Relaxed surfaces of BiInO2 (P63/mmc)

Miller indices refer to the conventional cell with roughly a = 3.4 Å, c = 14.0 Å. A slab's termination, or an adsorbate's site, needn't be the most stable one. Unless it was free, the lattice is the bulk crystal's, which may come from another functional.

A (0001) slab with Bi beyond the crystal's formula (Bi3In2O4), relaxed in r2SCAN+rVV10:
9
Lattice="3.3344 0 0 -1.6672 2.8877 0 0 0 28.2423" pbc="T T F"
Bi 1.667 0.963 7.297
O 1.667 0.963 9.586
In 0 0 10.679
O 0 1.925 11.738
Bi 0 1.925 14.121
O 0 1.925 16.505
In 0 0 17.563
O 1.667 0.963 18.656
Bi 1.667 0.963 20.946
